Relaxed structures: amorphous Fe45Ni40P15

A learned potential made each cell by melting and quenching, and DFT then relaxed it at 0 K.

A cell of the glass, with its volume free (Fe44Ni39P14), relaxed in r2SCAN:
97
Lattice="10.3772 0 0 0 10.3772 0 0 0 10.3772" pbc="T T T"
P 2.427 7.653 0.05
Fe 5.387 4.728 0.109
Ni 9.613 6.261 0.086
Ni 0.351 8.357 0.214
Fe 10.185 2.042 0.27
Fe 1.601 0.278 0.359
Fe 7.744 10.374 0.399
Fe 4.082 2.511 0.517
Ni 1.624 5.787 1.05
Fe 4.12 6.873 1.311
Fe 1.721 3.234 1.37
Ni 6.402 6.828 1.443
P 7.443 4.765 1.491
Fe 8.317 8.169 1.454
Ni 5.831 1.11 1.649
Fe 5.74 9.175 1.574
Ni 8.24 2.361 1.706
Ni 9.711 4.613 1.72
Fe 9.851 10.147 1.725
Fe 3.602 0.194 1.923
Ni 3.693 4.542 1.944
Fe 1.879 8.798 2.203
Ni 5.866 3.467 2.27
Ni 10.282 7.066 2.264
Fe 1.308 1.243 2.705
Ni 3.775 2.302 3.043
P 10.222 3.084 3.063
Fe 7.703 10.085 3.069
Ni 8.047 6.123 3.165
Fe 2.787 6.418 3.205
Fe 5.527 5.675 3.309
Fe 4.156 8.501 3.338
P 6.932 1.823 3.386
Ni 6.534 8.053 3.515
Fe 1.899 3.804 3.625
Ni 9.321 1.338 3.827
Fe 8.016 3.793 3.834
Fe 5.313 0.235 3.993
Fe 10.245 5.382 4.115
P 0.784 7.516 4.137
Ni 0.477 9.771 4.073
Fe 2.852 0.275 4.295
Fe 8.928 7.961 4.378
Ni 3.96 4.47 4.504
Ni 5.732 2.859 4.864
Fe 4.514 6.862 5.171
Ni 2.366 8.402 5.163
Ni 2.038 5.809 5.293
P 6.959 6.831 5.251
P 8.963 10.051 5.256
Ni 7.344 1.112 5.424
Ni 9.935 3.305 5.42
Ni 1.058 1.422 5.603
Ni 3.53 2.242 5.573
P 4.307 9.239 5.727
P 1.846 3.609 5.807
Fe 6.578 9.129 5.783
Fe 8.615 5.469 5.926
Ni 5.951 5.021 6.024
P 7.636 3.373 6.089
Ni 0.297 7.072 6.28
Fe 0.54 9.578 6.57
Ni 5.147 0.804 6.712
Fe 2.74 0.17 6.822
Fe 8.576 8.25 6.803
Ni 3.53 4.896 6.916
Ni 9.173 0.863 7.096
Fe 0.655 4.875 7.166
Fe 2.939 7.316 7.272
Fe 6.582 7.182 7.648
Ni 6.961 1.998 7.664
Ni 2.431 2.9 7.736
Fe 9.433 3.233 7.861
Ni 4.69 9.113 7.941
Ni 7.174 4.421 8.073
Ni 7.211 9.901 8.072
Ni 0.939 1.097 8.191
P 5.178 5.323 8.194
Fe 9.163 5.969 8.188
Fe 4.807 2.926 8.307
P 10.372 8.115 8.261
Ni 1.921 9.123 8.734
Fe 3.456 0.875 8.935
Fe 1.317 6.453 8.916
P 8.378 1.621 9.214
Ni 4.33 6.979 9.233
Ni 8.454 8.172 9.34
Fe 9.757 10.194 9.346
Fe 5.619 0.484 9.56
Fe 3.042 4.642 9.643
P 1.958 2.383 9.743
Fe 0.537 4.281 9.651
Fe 7.203 6.159 9.776
Ni 6.183 8.424 9.831
Fe 8.531 3.926 10.005
Fe 6.508 2.605 10.191
Ni 3.881 9.248 10.337

A cell of the glass, with its volume free (Fe46Ni41P16), relaxed in r2SCAN:
103
Lattice="10.5583 0 0 0 10.5583 0 0 0 10.5583" pbc="T T T"
Ni 7.623 4.23 0
Ni 1.841 6.331 0.037
Ni 6.991 10.176 0.1
Ni 5.28 4.107 0.429
Ni 0.596 4.077 0.473
Ni 1.108 0.112 0.746
Ni 6.56 6.399 0.701
Fe 2.931 9.104 0.651
Ni 9.979 1.879 0.801
Ni 2.15 2.224 0.959
P 10.408 7.178 1.131
Ni 6.61 2.067 1.272
P 4.315 2.421 1.379
Fe 2.903 4.492 1.434
Ni 8.792 5.852 1.447
Fe 4.743 0.185 1.495
P 8.45 0.455 1.507
P 9.109 3.707 1.485
Ni 9.81 9.346 1.601
Fe 5.354 8.369 1.793
Fe 7.72 8.412 1.774
Fe 3.051 6.925 2.05
Ni 4.969 5.628 2.337
Fe 1.29 8.628 2.419
Ni 7.032 4.227 2.466
Fe 0.868 5.638 2.538
Ni 6.744 0.004 2.745
Fe 2.634 0.637 2.705
Fe 0.593 2.819 2.738
P 7.06 6.391 2.87
P 3.463 9.022 2.944
Fe 8.349 2.096 3.082
Fe 0.214 0.468 3.186
Ni 3.004 2.895 3.241
Fe 9.309 7.365 3.314
Ni 9.407 4.504 3.522
Fe 5.413 2.186 3.612
Ni 3.045 5.243 3.858
Fe 8.737 9.947 4.017
Fe 4.752 7.371 4.067
Fe 6.943 8.358 4.112
Ni 4.923 10.023 4.161
Fe 2.321 7.347 4.4
Fe 5.348 4.639 4.497
P 0.278 8.606 4.467
Fe 1.112 3.993 4.712
Fe 2.233 9.894 4.737
Ni 7.494 3.571 4.854
Fe 6.972 1.075 4.997
Fe 0.134 6.28 4.987
Ni 1.592 1.655 5.058
Fe 9.665 1.972 5.056
Fe 8.029 6.151 5.075
Ni 3.437 3.512 5.482
Fe 4.023 1.052 5.607
P 9.417 4.365 5.677
Ni 0.028 10.28 5.812
Fe 4.118 6.139 6.024
P 6.157 7.172 6.009
Fe 9.03 8.167 5.971
Ni 3.808 8.709 6.134
Ni 5.678 2.838 6.205
Fe 6.309 9.537 6.18
P 8.462 0.023 6.372
Ni 1.904 5.327 6.468
Fe 1.429 7.997 6.518
Ni 6.513 5.074 6.761
Ni 2.061 0.103 7.056
Fe 8.166 2.734 7.072
Ni 0.186 3.341 7.065
Fe 2.301 2.521 7.314
Fe 9.99 5.973 7.298
Fe 6.585 0.971 7.659
Fe 4.156 4.37 7.659
Ni 4.407 10.376 7.729
Fe 9.869 1.058 7.82
Fe 7.76 7.219 7.834
P 4.487 1.989 7.914
Fe 5.26 8.079 7.952
Ni 10.143 8.742 8.069
Ni 3.172 6.59 8.214
Ni 7.819 9.617 8.315
P 7.974 5.059 8.574
P 1.035 7.05 8.569
Fe 6.291 3.34 8.705
Ni 2.738 8.875 8.709
Fe 1.511 4.567 8.777
Ni 5.84 5.818 9.016
P 1.001 10.31 8.96
Fe 9.581 3.534 9.171
Fe 0.914 2.059 9.387
Fe 7.957 1.704 9.636
Fe 3.377 3.078 9.625
Fe 3.031 0.663 9.67
Ni 9.946 5.993 9.75
Ni 5.333 1.393 9.897
P 3.765 5.26 9.86
P 6.52 8.063 9.879
Ni 4.853 9.536 9.902
Fe 9.493 10.41 9.974
Ni 8.676 8.064 10.129
Ni 0.703 8.497 10.253
Ni 4.321 7.25 10.4

A cell of the glass, with its volume free (Fe44Ni39P14), relaxed in r2SCAN:
97
Lattice="10.3459 0 0 0 10.3459 0 0 0 10.3459" pbc="T T T"
Ni 5.487 0.406 0.048
Fe 1.145 3.443 0.023
Ni 3.299 1.924 0.19
Ni 3.482 4.493 0.171
P 8.122 10.257 0.43
P 0.363 7.908 0.472
Fe 2.447 6.955 0.589
Fe 7.996 6.077 0.677
Ni 4.511 8.463 0.677
Fe 9.501 1.937 1.061
P 5.481 4.596 1.074
Ni 1.469 1.108 1.514
Ni 8.728 8.415 1.452
Ni 7.426 3.676 1.571
Ni 5.228 2.491 1.738
Ni 9.703 4.372 1.659
Fe 3.9 0.313 1.8
Fe 1.795 9.097 1.807
Ni 7.381 1.245 1.943
Ni 1.73 4.991 1.945
Ni 4.011 6.073 2.114
Ni 6.324 9.462 2.119
Ni 10.269 6.61 2.2
Fe 6.277 7.086 2.301
Ni 3.003 2.898 2.504
P 0.799 2.896 2.595
Ni 9.791 0.175 2.676
Fe 3.826 8.523 2.88
Fe 8.156 5.449 3.309
P 9.962 8.463 3.294
Fe 5.643 4.722 3.375
P 6.609 2.549 3.563
Fe 8.925 2.577 3.596
Ni 5.378 0.718 3.658
Fe 1.834 6.899 3.797
Ni 7.864 8.116 3.756
Fe 2.931 0.733 3.928
Ni 0.143 4.605 3.914
Ni 7.76 0.197 4.124
Ni 3.073 4.914 4.088
P 4.518 6.712 4.242
Ni 1.329 9.356 4.15
Fe 5.719 8.791 4.383
Fe 4.468 2.831 4.635
Ni 1.793 2.888 4.681
Ni 9.739 6.829 4.688
Fe 0.207 1.052 4.814
Fe 3.281 8.541 5.15
Ni 7.018 3.885 5.246
Fe 6.919 6.589 5.308
Ni 9.451 9.295 5.309
Ni 6.629 1.544 5.729
P 10.105 3.223 5.721
Fe 4.943 5.113 5.781
Ni 1.027 5.403 5.914
Fe 4.728 0.05 6.036
Fe 8.869 5.088 5.997
P 3.148 1.901 6.217
Ni 1.001 8.007 6.228
Ni 2.062 10.323 6.246
Fe 7.094 9.293 6.32
Fe 8.823 1.015 6.465
Ni 2.919 4.122 6.464
Fe 2.956 6.549 6.557
Fe 5.077 7.678 6.587
Ni 8.824 7.656 6.862
Fe 5.162 2.942 7.105
Fe 1.04 1.948 7.167
P 6.736 4.958 7.238
P 3.188 8.948 7.48
Fe 8.005 3.058 7.6
Fe 10.329 9.803 7.616
P 0.17 6.39 7.652
P 6.34 1.059 7.903
Fe 0.172 4.004 7.964
Fe 4.595 5.13 8.239
Fe 3.809 0.881 8.286
Fe 6.741 7.218 8.279
Ni 8.58 5.631 8.395
Fe 2.835 3.122 8.498
Fe 5.353 9.305 8.458
Fe 7.991 9.905 8.518
Fe 2.125 5.439 8.675
Fe 1.367 7.989 8.723
Ni 9.72 1.638 8.876
Fe 3.844 7.324 8.905
Fe 9.066 7.882 9.269
P 1.444 1.217 9.462
Fe 5.214 2.75 9.522
Ni 6.737 4.523 9.503
Ni 7.437 1.836 9.775
Fe 8.956 3.768 9.878
Fe 2.765 9.704 9.933
Fe 0.179 5.743 10.116
Ni 5.466 6.426 10.319
Ni 6.817 8.464 10.298
Ni 0 9.997 10.303

A cell of the glass, with its volume free (Fe46Ni41P16), relaxed in r2SCAN:
103
Lattice="10.5664 0 0 0 10.5664 0 0 0 10.5664" pbc="T T T"
Ni 1.096 3.64 0.088
Fe 8.936 2.757 0.275
Fe 3.563 2.659 0.435
Fe 2.575 0.322 0.578
Ni 0.319 1.202 0.644
Ni 5.979 2.533 0.589
Fe 5.28 4.952 0.599
Fe 7.292 8.705 0.616
Ni 5.283 0.253 0.919
Fe 7.586 0.899 0.895
Ni 0.876 9.041 0.917
Ni 2.85 7.64 0.975
Ni 9.91 5.098 1.307
Fe 2.978 5.235 1.317
Fe 5.28 7.309 1.36
Fe 7.491 6.099 1.578
Ni 9.43 7.534 1.733
P 4.017 9.278 1.785
Ni 9.302 10.057 1.788
Fe 7.302 3.748 2.004
Ni 1.983 2.649 2.144
P 10.412 3.044 2.051
Ni 1.175 6.889 2.462
Fe 4.599 3.429 2.592
Fe 3.694 0.938 2.736
Ni 6.203 1.579 2.852
Fe 0.627 0.658 2.965
P 7.444 10.238 2.986
Fe 8.818 1.786 3.07
Ni 7.17 7.991 3.137
P 0.065 8.799 3.053
Ni 2.237 9.363 3.065
Fe 5.552 5.627 3.241
Fe 3.7 7.35 3.222
Ni 9.107 4.43 3.515
Ni 5.359 9.72 3.455
Fe 2.754 4.996 3.707
P 0.547 5.298 3.683
P 2.886 2.731 4.12
Ni 0.617 3.063 4.23
P 7.696 6.126 4.175
Fe 6.79 3.495 4.343
Ni 9.868 7.016 4.319
Ni 8.837 9.393 4.479
Ni 2.211 0.689 4.8
Fe 4.778 1.648 4.914
Ni 7.32 0.898 4.975
Ni 4.558 3.976 5.147
P 4.159 6.193 5.131
Fe 2.045 7.151 5.149
Fe 0.76 9.296 5.095
Fe 10.036 0.825 5.177
Fe 3.5 9.123 5.228
Fe 5.934 7.966 5.313
Ni 8.772 2.817 5.402
P 5.516 10.228 5.634
Ni 0.641 5.098 5.874
Ni 8.617 5.132 5.884
Fe 6.215 5.723 6.021
Ni 2.262 2.82 6.204
Ni 8.333 7.537 6.325
P 0.106 7.436 6.432
P 0.059 2.878 6.488
Fe 6.764 3.408 6.834
Ni 3.177 5.015 6.827
Ni 7.284 9.634 6.783
Ni 3.516 0.776 6.88
Fe 9.743 9.54 7.034
Fe 1.02 0.793 7.062
Fe 3.966 7.341 7.094
Fe 1.928 9.054 7.108
Ni 6.039 1.158 7.196
Fe 8.616 1.174 7.252
Ni 4.38 2.994 7.425
Fe 4.808 9.528 7.687
Ni 8.949 3.696 7.829
Ni 10.044 5.881 7.894
Fe 1.851 6.518 7.874
Fe 7.71 5.872 8.003
Ni 6.142 7.645 7.997
Fe 1.158 4.084 8.159
Ni 5.317 5.258 8.229
Ni 8.214 8.53 8.692
Fe 0.079 8.02 8.752
P 2.95 10.371 8.789
Fe 10.32 2.065 8.899
Fe 2.301 2.012 8.989
Fe 7.301 2.077 9.103
Fe 4.71 1.144 9.267
Fe 0.712 10.287 9.267
Ni 6.644 10.29 9.273
P 5.243 3.422 9.352
Ni 3.114 4.454 9.381
Ni 2.406 8.38 9.377
Ni 8.988 0.254 9.672
P 9.849 4.559 9.695
Fe 3.942 6.621 9.678
Fe 7.437 4.487 10.022
P 6.477 6.764 9.989
Fe 4.761 8.93 10.047
Fe 8.883 6.604 10.094
Fe 1.119 6.283 10.33
P 9.517 8.843 10.481
